Relaxed structures: I-42d AgGaS2(101) on P4mm BaTiO3(110)

2 cells of AgGaS2(101) on 3 of BaTiO3(110), with [010] along [1-10]; the film is strained by +2.7% and −1.9% in the plane and +0.0% along its normal. The learned potential PET-MAD placed the film on the substrate, for up to three pairs of terminations. DFT then relaxed up to 6 Å on each side of the interface, with the rest of the substrate held and the rest of the film rigid, and the same atoms of each slab alone.

The interface (20 Ag, 21 Ba, 20 Ga, 63 O, 40 S and 21 Ti atoms), relaxed in r2SCAN+rVV10:
185
Lattice="0 5.6231 0 -12.1137 0 0 0 0 57.6" pbc="T T F"
O -10.14 1.396 6.602
O -6.103 1.396 6.602
O -2.065 1.396 6.602
Ba -8.078 5.618 7.623
Ba -4.04 5.618 7.623
Ba -0.002 5.618 7.623
O -8.149 2.929 7.785
O -4.111 2.929 7.785
O -0.073 2.929 7.785
Ti -10.055 2.592 7.865
Ti -6.017 2.592 7.865
Ti -1.979 2.592 7.865
O -10.158 4.353 9.108
O -6.12 4.353 9.108
O -2.082 4.353 9.108
O -10.129 1.456 9.272
O -6.091 1.456 9.272
O -2.053 1.456 9.272
Ba -12.098 2.79 10.622
Ba -8.06 2.79 10.622
Ba -4.022 2.79 10.622
Ti -10.01 5.542 10.578
Ti -5.972 5.542 10.578
Ti -1.934 5.542 10.578
O -8.167 5.612 10.576
O -4.129 5.612 10.576
O -0.091 5.612 10.576
O -10.139 1.406 12.004
O -6.101 1.406 12.004
O -2.063 1.406 12.004
O -10.139 4.217 12.004
O -6.101 4.217 12.004
O -2.063 4.217 12.004
Ba -12.101 0 13.41
Ba -8.063 0 13.41
Ba -4.025 0 13.41
Ti -10.026 2.812 13.41
O -8.161 2.812 13.41
Ti -5.989 2.812 13.41
O -4.123 2.812 13.41
Ti -1.951 2.812 13.41
O -0.085 2.812 13.41
O -10.139 1.406 14.816
O -6.101 1.406 14.816
O -2.063 1.406 14.816
O -10.139 4.217 14.816
O -6.101 4.217 14.816
O -2.063 4.217 14.816
Ti -10.026 0 16.221
O -8.161 0 16.221
Ti -5.989 0 16.221
O -4.123 0 16.221
Ti -1.951 0 16.221
O -0.085 0 16.221
Ba -12.101 2.812 16.221
Ba -8.063 2.812 16.221
Ba -4.025 2.812 16.221
O -10.139 1.406 17.627
O -6.101 1.406 17.627
O -2.063 1.406 17.627
O -10.139 4.217 17.627
O -6.101 4.217 17.627
O -2.063 4.217 17.627
Ba -12.101 0 19.033
Ba -8.063 0 19.033
Ba -4.025 0 19.033
Ti -10.026 2.812 19.033
O -8.161 2.812 19.033
Ti -5.989 2.812 19.033
O -4.123 2.812 19.033
Ti -1.951 2.812 19.033
O -0.085 2.812 19.033
O -6.122 1.427 20.386
O -2.053 1.443 20.395
O -6.129 4.226 20.443
O -10.142 1.432 20.505
O -10.14 4.23 20.467
O -2.041 4.236 20.46
Ti -10.058 0.022 21.821
Ba -8.038 2.817 21.812
Ba -4.011 2.796 21.808
Ti -5.964 5.558 21.846
O -4.126 5.604 21.833
O -8.226 0.022 21.884
O -0.044 0.018 21.863
Ba -0.042 2.796 21.878
Ti -1.91 5.558 21.896
O -6.084 1.467 23.093
O -2.104 1.453 23.144
O -10.164 4.186 23.284
O -6.144 4.36 23.284
O -2.012 4.353 23.31
O -10.172 1.283 23.49
Ti -10.021 2.886 24.512
O -4.123 2.901 24.548
Ti -5.995 2.552 24.565
Ti -2.02 2.556 24.645
O -8.123 2.813 24.567
O -0.136 2.768 24.65
Ba -4.037 5.551 24.669
Ba -8.053 5.565 24.755
Ba -0.019 5.55 25.051
O -5.986 1.291 25.736
O -2.162 1.299 25.823
O -10.202 3.814 26.147
S -2.299 4.212 27.242
S -8.424 1.506 27.382
Ga -10.119 2.919 27.767
S -6.048 4.393 27.901
S -11.941 1.543 28.048
Ga -4.019 5.263 28.219
Ga -1.652 2.622 28.744
Ga -7.849 5.612 28.889
S -3.532 1.433 29.399
S -9.548 4.232 29.513
Ag -5.534 2.973 29.897
Ag -11.607 0.024 30.003
S -7.129 1.128 30.723
S -1.195 3.858 30.662
Ag -3.016 5.469 31.338
Ag -9.057 2.589 31.387
S -11.091 1.302 32.144
S -5.027 4.115 32.13
Ga -0.709 2.709 32.59
Ga -6.766 5.521 32.59
S -2.57 1.526 33.211
S -8.626 4.338 33.211
Ga -4.429 2.709 33.834
Ga -10.486 5.521 33.834
S -6.192 1.321 34.275
S -0.135 4.132 34.275
Ag -8.168 2.684 35.089
Ag -2.111 5.496 35.089
S -10.058 1.114 35.717
S -4.001 3.925 35.717
Ag -11.947 2.686 36.341
Ag -5.89 5.497 36.341
S -1.808 1.318 37.157
S -7.865 4.129 37.157
Ga -3.57 2.709 37.6
Ga -9.627 5.521 37.6
S -5.43 1.526 38.221
S -11.487 4.338 38.221
Ga -7.29 2.709 38.844
Ga -1.233 5.521 38.844
S -9.053 1.321 39.285
S -2.996 4.132 39.285
Ag -11.029 2.684 40.099
Ag -4.972 5.496 40.099
S -0.805 1.114 40.727
S -6.862 3.925 40.727
Ag -2.694 2.686 41.352
Ag -8.751 5.497 41.352
S -4.669 1.318 42.167
S -10.726 4.129 42.167
Ga -6.431 2.709 42.61
Ga -0.374 5.521 42.61
S -8.291 1.526 43.231
S -2.234 4.338 43.231
Ga -10.151 2.709 43.855
Ga -4.094 5.521 43.855
S -11.914 1.321 44.296
S -5.857 4.132 44.296
Ag -1.776 2.684 45.109
Ag -7.833 5.496 45.109
S -3.666 1.114 45.737
S -9.723 3.925 45.737
Ag -5.545 2.697 46.369
Ag -11.602 5.509 46.369
S -7.496 1.31 47.182
S -1.439 4.122 47.182
Ga -9.245 2.71 47.604
Ga -3.189 5.521 47.604
S -11.12 1.547 48.233
S -5.064 4.358 48.233
Ga -0.821 2.788 48.967
Ga -6.878 5.599 48.967
S -2.706 1.438 49.25
S -8.763 4.25 49.25
Ag -5.008 2.419 49.776
Ag -11.065 5.231 49.776
Ag -7.765 2.553 50.541
Ag -1.708 5.365 50.541
S -6.361 0.737 51.01
S -0.304 3.549 51.01

The strained slab of I-42d AgGaS2(101) alone (20 Ag, 20 Ga and 40 S atoms), relaxed in r2SCAN+rVV10:
80
Lattice="0 5.6231 0 -12.1137 0 0 0 0 38.4" pbc="T T F"
S -8.335 1.363 7.291
S -2.278 4.175 7.291
S -12.003 1.475 8.076
S -5.946 4.286 8.076
Ga -9.979 2.367 8.321
Ga -3.922 5.179 8.321
Ga -1.629 2.715 8.868
Ga -7.686 5.527 8.868
S -3.487 1.415 9.466
S -9.544 4.226 9.466
Ag -11.572 0.026 10.105
Ag -5.515 2.837 10.105
S -7.232 1.085 10.799
S -1.175 3.897 10.799
Ag -9.106 2.654 11.43
Ag -3.049 5.466 11.43
S -11.098 1.313 12.242
S -5.041 4.124 12.242
Ga -0.733 2.708 12.689
Ga -6.79 5.52 12.689
S -2.593 1.525 13.311
S -8.65 4.336 13.311
Ga -4.453 2.708 13.934
Ga -10.509 5.52 13.934
S -6.215 1.319 14.375
S -0.159 4.131 14.375
Ag -8.192 2.683 15.189
Ag -2.135 5.494 15.189
S -10.082 1.113 15.816
S -4.025 3.924 15.816
Ag -11.97 2.684 16.441
Ag -5.913 5.496 16.441
S -1.832 1.317 17.257
S -7.889 4.128 17.257
Ga -3.594 2.708 17.699
Ga -9.65 5.52 17.699
S -5.454 1.525 18.321
S -11.511 4.336 18.321
Ga -7.313 2.708 18.944
Ga -1.257 5.52 18.944
S -9.076 1.319 19.385
S -3.019 4.131 19.385
Ag -11.053 2.683 20.199
Ag -4.996 5.494 20.199
S -0.829 1.113 20.827
S -6.886 3.924 20.827
Ag -2.717 2.684 21.451
Ag -8.774 5.496 21.451
S -4.693 1.317 22.267
S -10.75 4.128 22.267
Ga -6.454 2.708 22.71
Ga -0.398 5.52 22.71
S -8.315 1.525 23.331
S -2.258 4.336 23.331
Ga -10.174 2.708 23.954
Ga -4.117 5.52 23.954
S -11.937 1.319 24.395
S -5.88 4.131 24.395
Ag -1.8 2.683 25.209
Ag -7.857 5.494 25.209
S -3.69 1.113 25.837
S -9.746 3.924 25.837
Ag -5.569 2.696 26.469
Ag -11.626 5.508 26.469
S -7.52 1.309 27.282
S -1.463 4.121 27.282
Ga -9.269 2.709 27.704
Ga -3.212 5.52 27.704
S -11.144 1.545 28.333
S -5.087 4.357 28.333
Ga -0.844 2.786 29.067
Ga -6.901 5.598 29.067
S -2.73 1.437 29.35
S -8.786 4.248 29.35
Ag -5.032 2.418 29.875
Ag -11.089 5.229 29.875
Ag -7.789 2.552 30.64
Ag -1.732 5.363 30.64
S -6.385 0.736 31.109
S -0.328 3.548 31.109

The interface (20 Ag, 21 Ba, 20 Ga, 63 O, 40 S and 21 Ti atoms), relaxed in r2SCAN+rVV10:
185
Lattice="0 5.6231 0 -12.1137 0 0 0 0 57.6" pbc="T T F"
O -10.14 1.396 6.585
O -6.103 1.396 6.585
O -2.065 1.396 6.585
Ba -8.078 5.618 7.606
Ba -4.04 5.618 7.606
Ba -0.002 5.618 7.606
Ti -10.055 2.592 7.849
Ti -6.017 2.592 7.849
Ti -1.979 2.592 7.849
O -8.149 2.929 7.768
O -4.111 2.929 7.768
O -0.073 2.929 7.768
O -10.158 4.353 9.092
O -6.12 4.353 9.092
O -2.082 4.353 9.092
O -10.129 1.456 9.256
O -6.091 1.456 9.256
O -2.053 1.456 9.256
Ba -12.098 2.79 10.605
Ba -8.06 2.79 10.605
Ba -4.022 2.79 10.605
Ti -10.01 5.542 10.562
Ti -5.972 5.542 10.562
Ti -1.934 5.542 10.562
O -8.167 5.612 10.56
O -4.129 5.612 10.56
O -0.091 5.612 10.56
O -10.139 1.406 11.988
O -6.101 1.406 11.988
O -2.063 1.406 11.988
O -10.139 4.217 11.988
O -6.101 4.217 11.988
O -2.063 4.217 11.988
Ba -12.101 0 13.393
Ba -8.063 0 13.393
Ba -4.025 0 13.393
Ti -10.026 2.812 13.393
O -8.161 2.812 13.393
Ti -5.989 2.812 13.393
O -4.123 2.812 13.393
Ti -1.951 2.812 13.393
O -0.085 2.812 13.393
O -10.139 1.406 14.799
O -6.101 1.406 14.799
O -2.063 1.406 14.799
O -10.139 4.217 14.799
O -6.101 4.217 14.799
O -2.063 4.217 14.799
Ti -10.026 0 16.205
O -8.161 0 16.205
Ti -5.989 0 16.205
O -4.123 0 16.205
Ti -1.951 0 16.205
O -0.085 0 16.205
Ba -12.101 2.812 16.205
Ba -8.063 2.812 16.205
Ba -4.025 2.812 16.205
O -10.139 1.406 17.611
O -6.101 1.406 17.611
O -2.063 1.406 17.611
O -10.139 4.217 17.611
O -6.101 4.217 17.611
O -2.063 4.217 17.611
Ba -12.101 0 19.016
Ba -8.063 0 19.016
Ba -4.025 0 19.016
Ti -10.026 2.812 19.016
O -8.161 2.812 19.016
Ti -5.989 2.812 19.016
O -4.123 2.812 19.016
Ti -1.951 2.812 19.016
O -0.085 2.812 19.016
O -6.109 1.432 20.408
O -2.072 1.429 20.376
O -10.136 4.205 20.392
O -10.14 1.413 20.46
O -6.115 4.226 20.455
O -2.061 4.231 20.457
O -8.169 0.03 21.845
O -4.162 0.006 21.844
O -0.08 0.021 21.837
Ba -12.087 2.822 21.811
Ba -8.089 2.841 21.824
Ba -4.031 2.817 21.772
Ti -6.003 5.579 21.828
Ti -1.911 5.585 21.843
Ti -10.014 0.072 21.871
O -2.074 1.522 23.078
O -10.144 4.181 23.146
O -6.11 1.46 23.176
O -6.166 4.37 23.346
O -2.05 4.419 23.342
O -10.146 1.283 23.361
Ti -5.994 2.683 24.503
Ti -1.989 2.66 24.502
O -4.129 2.909 24.474
O -8.145 2.888 24.601
O -0.09 2.853 24.582
Ti -10.067 3.043 24.585
Ba -4.064 0.044 24.677
Ba -12.1 0.057 24.88
Ba -8.1 0.067 24.865
O -2.103 1.434 25.74
O -6.131 1.6 25.946
O -10.199 4.232 25.858
S -9.824 1.433 27.243
Ag -7.682 2.82 27.279
S -3.78 4.228 27.39
Ag -2.502 0.556 27.826
Ag -5.415 0.55 28.048
Ag -11.09 3.424 28.018
S -7.459 4.746 28.815
S -1.254 2.191 29.032
Ga -9.288 0.522 29.221
Ga -3.183 3.426 29.398
S -5.037 2.158 29.959
S -11.107 4.956 29.958
Ga -0.831 0.569 30.586
Ga -6.891 3.351 30.571
S -8.631 1.906 30.949
S -2.601 4.833 31.095
Ag -4.592 0.555 31.843
Ag -10.56 3.3 31.835
S -0.365 1.748 32.467
S -6.422 4.56 32.467
Ag -8.31 0.509 33.091
Ag -2.254 3.32 33.091
S -4.229 1.953 33.907
S -10.286 4.764 33.907
Ga -12.047 0.533 34.35
Ga -5.991 3.344 34.35
S -7.851 2.161 34.971
S -1.794 4.972 34.971
Ga -3.654 0.533 35.594
Ga -9.711 3.344 35.594
S -11.473 1.955 36.035
S -5.417 4.767 36.035
Ag -7.393 0.507 36.849
Ag -1.336 3.319 36.849
S -3.226 1.748 37.477
S -9.283 4.56 37.477
Ag -11.171 0.509 38.101
Ag -5.114 3.32 38.101
S -7.09 1.953 38.917
S -1.033 4.764 38.917
Ga -2.795 0.533 39.36
Ga -8.851 3.344 39.36
S -10.712 2.161 39.981
S -4.655 4.972 39.981
Ga -6.515 0.533 40.604
Ga -0.458 3.344 40.604
S -2.221 1.955 41.046
S -8.277 4.767 41.046
Ag -10.254 0.507 41.859
Ag -4.197 3.319 41.859
S -6.087 1.748 42.487
S -0.03 4.56 42.487
Ag -1.918 0.509 43.112
Ag -7.975 3.32 43.112
S -9.951 1.953 43.927
S -3.894 4.764 43.927
Ga -5.655 0.533 44.37
Ga -11.712 3.344 44.37
S -1.459 2.161 44.992
S -7.516 4.972 44.992
Ga -9.376 0.533 45.615
Ga -3.319 3.344 45.615
S -5.081 1.955 46.056
S -11.138 4.767 46.056
Ag -1.01 0.489 46.889
Ag -7.067 3.301 46.889
S -8.941 1.724 47.505
S -2.884 4.535 47.505
Ag -4.604 0.662 48.188
Ag -10.661 3.473 48.188
S -0.578 2.063 48.849
S -6.635 4.874 48.849
Ga -8.498 0.545 49.442
Ga -2.442 3.356 49.442
Ga -0.152 0.196 49.985
Ga -6.209 3.008 49.985
S -4.185 2.113 50.222
S -10.241 4.925 50.222
S -7.857 2.013 51.016
S -1.8 4.824 51.016

The strained slab of I-42d AgGaS2(101) alone (20 Ag, 20 Ga and 40 S atoms), relaxed in r2SCAN+rVV10:
80
Lattice="0 5.6231 0 -12.1137 0 0 0 0 38.4" pbc="T T F"
S -9.862 1.405 7.301
S -3.805 4.217 7.301
Ag -2.404 0.431 7.709
Ag -8.461 3.243 7.709
Ag -5.157 0.301 8.509
Ag -11.213 3.113 8.509
S -1.391 2.093 9.036
S -7.447 4.905 9.036
Ga -9.319 0.645 9.332
Ga -3.262 3.457 9.332
S -5.077 2.217 10.066
S -11.134 5.029 10.066
Ga -0.896 0.571 10.689
Ga -6.953 3.382 10.689
S -8.694 1.976 11.112
S -2.637 4.787 11.112
Ag -4.588 0.553 11.923
Ag -10.645 3.365 11.924
S -0.417 1.782 12.561
S -6.474 4.594 12.561
Ag -8.362 0.542 13.185
Ag -2.306 3.354 13.185
S -4.281 1.986 14.001
S -10.338 4.798 14.001
Ga -12.1 0.566 14.444
Ga -6.043 3.378 14.444
S -7.903 2.195 15.065
S -1.846 5.006 15.065
Ga -3.706 0.566 15.688
Ga -9.763 3.378 15.688
S -11.525 1.989 16.13
S -5.469 4.801 16.13
Ag -7.445 0.541 16.943
Ag -1.388 3.353 16.943
S -3.278 1.782 17.571
S -9.335 4.594 17.571
Ag -11.223 0.542 18.195
Ag -5.166 3.354 18.195
S -7.142 1.986 19.011
S -1.085 4.798 19.011
Ga -2.847 0.566 19.454
Ga -8.903 3.378 19.454
S -10.764 2.195 20.076
S -4.707 5.006 20.076
Ga -6.567 0.566 20.699
Ga -0.51 3.378 20.699
S -2.273 1.989 21.14
S -8.329 4.801 21.14
Ag -10.306 0.541 21.953
Ag -4.249 3.353 21.953
S -6.139 1.782 22.581
S -0.082 4.594 22.581
Ag -1.97 0.542 23.206
Ag -8.027 3.354 23.206
S -10.003 1.986 24.021
S -3.946 4.798 24.021
Ga -5.707 0.566 24.464
Ga -11.764 3.378 24.464
S -1.511 2.195 25.086
S -7.568 5.006 25.086
Ga -9.428 0.566 25.709
Ga -3.371 3.378 25.709
S -5.133 1.989 26.15
S -11.19 4.801 26.15
Ag -1.062 0.523 26.983
Ag -7.118 3.335 26.983
S -8.993 1.757 27.599
S -2.936 4.569 27.599
Ag -4.656 0.696 28.282
Ag -10.713 3.507 28.282
S -0.63 2.097 28.943
S -6.687 4.908 28.943
Ga -8.55 0.579 29.536
Ga -2.494 3.39 29.536
Ga -0.204 0.23 30.079
Ga -6.261 3.042 30.079
S -4.237 2.147 30.316
S -10.293 4.959 30.316
S -7.909 2.047 31.11
S -1.852 4.858 31.11
